Relaxed structures: Pm-3m Ti3AlC(100) on Pnma YF3(010)

3 cells of Ti3AlC(100) on 2 of YF3(010), with [010] along [001]; the film is strained by +4.2% and +2.0% in the plane and −1.6% along its normal. The learned potential PET-MAD placed the film on the substrate, for up to three pairs of terminations. DFT then relaxed up to 6 Å on each side of the interface, with the rest of the substrate held and the rest of the film rigid, and the same atoms of each slab alone.

The strained slab of Pm-3m Ti3AlC(100) alone (9 Al, 9 C and 27 Ti atoms), relaxed in r2SCAN+rVV10:
45
Lattice="4.3396 0 0 0 12.7395 0 0 0 24" pbc="T T F"
Ti 1.159 1.238 6.836
Ti 1.159 5.483 6.837
Ti 1.159 9.727 6.836
Al 3.328 3.36 6.985
Al 3.328 7.606 6.985
Al 3.328 11.853 6.985
C 1.158 1.236 8.838
C 1.158 5.483 8.839
C 1.158 9.729 8.838
Ti 3.328 1.236 8.877
Ti 1.158 3.359 8.863
Ti 3.328 5.483 8.878
Ti 1.159 7.606 8.863
Ti 3.328 9.729 8.877
Ti 1.159 11.852 8.861
Ti 1.158 1.235 10.886
Al 3.328 3.359 10.906
Ti 1.158 5.482 10.886
Al 3.328 7.606 10.906
Ti 1.158 9.73 10.886
Al 3.328 11.852 10.906
C 1.157 1.239 12.946
Ti 3.325 1.234 12.933
Ti 1.161 3.361 12.93
C 1.157 5.485 12.946
Ti 3.325 5.48 12.933
Ti 1.161 7.608 12.93
C 1.157 9.732 12.946
Ti 3.325 9.727 12.933
Ti 1.161 11.854 12.93
Ti 1.156 1.237 14.967
Al 3.327 3.363 14.99
Ti 1.156 5.483 14.967
Al 3.327 7.609 14.99
Ti 1.156 9.73 14.967
Al 3.327 11.856 14.99
Ti 3.327 1.237 16.834
Ti 1.156 3.358 16.834
Ti 3.327 5.483 16.834
Ti 1.156 7.604 16.834
Ti 3.327 9.73 16.834
Ti 1.156 11.851 16.834
C 1.159 1.236 17.116
C 1.159 5.483 17.116
C 1.159 9.729 17.116

The interface (9 Al, 9 C, 72 F, 27 Ti and 24 Y atoms), relaxed in r2SCAN+rVV10:
141
Lattice="4.3396 0 0 0 12.7395 0 0 0 44.8" pbc="T T F"
F 3.741 1.006 6.539
F 2.769 4.191 6.539
F 3.741 7.376 6.539
F 2.769 10.561 6.539
F 1.725 0.131 7.764
Y 2.512 2.375 7.808
F 0.448 3.318 7.764
Y 3.999 5.559 7.807
F 1.725 6.501 7.764
Y 2.512 8.745 7.808
F 0.448 9.688 7.764
Y 3.999 11.929 7.807
F 3.79 1.052 9.124
F 2.72 4.237 9.125
F 3.79 7.422 9.124
F 2.72 10.607 9.125
F 1.651 2.14 9.958
F 0.52 5.327 9.958
F 1.651 8.51 9.958
F 0.52 11.697 9.958
Y 0.273 0.836 11.25
F 3.97 3.051 11.259
Y 1.893 4.021 11.25
F 2.541 6.234 11.26
Y 0.273 7.206 11.25
F 3.97 9.421 11.259
Y 1.893 10.391 11.25
F 2.541 12.603 11.26
F 1.659 2.127 12.539
F 0.511 5.311 12.539
F 1.659 8.496 12.539
F 0.511 11.681 12.539
F 3.829 1.058 13.401
F 2.68 4.243 13.401
F 3.829 7.428 13.401
F 2.68 10.613 13.401
F 1.801 0.134 14.679
Y 2.441 2.351 14.679
F 0.369 3.319 14.679
Y 4.068 5.535 14.679
F 1.801 6.504 14.679
Y 2.441 8.72 14.679
F 0.369 9.689 14.679
Y 4.068 11.905 14.679
F 3.829 1.058 15.956
F 2.68 4.243 15.956
F 3.829 7.428 15.956
F 2.68 10.613 15.956
F 1.659 2.127 16.819
F 0.511 5.311 16.819
F 1.659 8.496 16.819
F 0.511 11.681 16.819
Y 0.272 0.834 18.096
F 3.97 3.051 18.096
Y 1.898 4.019 18.096
F 2.539 6.236 18.096
Y 0.272 7.204 18.096
F 3.97 9.42 18.096
Y 1.898 10.389 18.096
F 2.539 12.605 18.096
F 1.659 2.127 19.374
F 0.511 5.311 19.374
F 1.659 8.496 19.374
F 0.511 11.681 19.374
F 3.829 1.058 20.236
F 2.68 4.243 20.236
F 3.829 7.428 20.236
F 2.68 10.613 20.236
F 1.814 0.121 21.512
Y 2.462 2.357 21.503
F 0.359 3.327 21.518
Y 4.052 5.555 21.52
F 1.773 6.521 21.49
Y 2.418 8.706 21.525
F 0.38 9.686 21.499
Y 4.077 11.897 21.499
F 3.866 1.025 22.761
F 2.638 4.275 22.772
F 2.744 10.566 22.815
F 3.731 7.438 22.866
F 1.666 2.128 23.605
F 0.45 5.336 23.623
F 0.583 11.647 23.644
F 1.536 8.521 23.676
F 3.877 2.912 24.785
Y 0.371 0.82 24.875
Y 1.863 4.051 24.881
Y 1.943 10.343 24.904
F 2.701 12.627 24.876
F 2.282 6.28 25.01
Y 0.08 7.19 25.114
F 3.963 9.472 25.129
F 4.323 5.072 25.966
F 1.586 2.257 26.152
F 1.674 8.441 26.21
F 0.892 11.732 26.194
C 3.817 7.267 27.841
Ti 3.783 5.106 27.994
C 3.677 2.956 28.094
C 3.412 11.515 28.097
Ti 1.496 2.834 28.181
Ti 1.62 7.362 28.206
Ti 1.314 11.592 28.289
Ti 3.636 9.368 28.367
Ti 3.565 0.864 28.554
Al 1.524 5.136 30.069
Ti 3.704 7.17 30.101
Ti 3.661 3.131 30.203
Al 1.457 9.373 30.184
Ti 3.581 11.458 30.237
Al 1.42 0.885 30.295
Ti 3.616 0.895 32.229
C 3.636 3.013 32.237
Ti 1.47 7.222 32.228
C 3.637 7.256 32.191
Ti 3.634 9.365 32.227
Ti 1.468 3.071 32.29
Ti 3.651 5.142 32.302
Ti 1.461 11.473 32.288
C 3.635 11.499 32.264
Al 1.462 0.888 34.295
Ti 3.634 3.009 34.294
Al 1.462 5.135 34.295
Ti 3.634 7.256 34.294
Al 1.462 9.381 34.295
Ti 3.634 11.502 34.294
Ti 3.634 0.884 36.323
Ti 1.462 3.007 36.311
C 3.633 3.008 36.346
Ti 3.634 5.131 36.323
Ti 1.462 7.254 36.311
C 3.633 7.254 36.346
Ti 3.634 9.377 36.323
Ti 1.462 11.5 36.311
C 3.633 11.501 36.346
Al 1.465 0.887 38.188
Al 1.465 5.133 38.188
Al 1.465 9.38 38.188
Ti 3.631 3.009 38.313
Ti 3.631 7.255 38.313
Ti 3.631 11.502 38.313

The strained slab of Pm-3m Ti3AlC(100) alone (9 Al, 9 C and 27 Ti atoms), relaxed in r2SCAN+rVV10:
45
Lattice="4.3396 0 0 0 12.7395 0 0 0 24" pbc="T T F"
C 3.566 2.983 6.807
C 3.566 7.23 6.807
C 3.566 11.476 6.807
Ti 3.566 0.86 7.092
Ti 1.397 2.983 7.094
Ti 3.566 5.106 7.092
Ti 1.396 7.229 7.094
Ti 3.566 9.353 7.093
Ti 1.397 11.476 7.095
Al 1.396 0.86 8.981
Ti 3.566 2.983 8.988
Al 1.396 5.106 8.981
Ti 3.566 7.229 8.988
Al 1.396 9.353 8.982
Ti 3.567 11.476 8.988
C 3.566 2.983 11.037
C 3.566 7.23 11.037
C 3.566 11.476 11.037
Ti 3.567 0.86 11.062
Ti 1.397 2.983 11.063
Ti 3.567 5.106 11.062
Ti 1.397 7.229 11.063
Ti 3.567 9.353 11.061
Ti 1.397 11.476 11.062
Al 1.396 0.861 13.096
Ti 3.568 2.982 13.094
Al 1.396 5.108 13.096
Ti 3.568 7.229 13.094
Al 1.396 9.354 13.096
Ti 3.568 11.475 13.094
Ti 3.568 0.857 15.124
Ti 1.396 2.98 15.111
C 3.567 2.981 15.147
Ti 3.568 5.104 15.124
Ti 1.396 7.227 15.111
C 3.567 7.227 15.147
Ti 3.568 9.35 15.124
Ti 1.396 11.473 15.111
C 3.567 11.474 15.147
Al 1.399 0.86 16.989
Al 1.399 5.106 16.989
Al 1.399 9.353 16.989
Ti 3.565 2.982 17.114
Ti 3.565 7.228 17.114
Ti 3.565 11.475 17.114
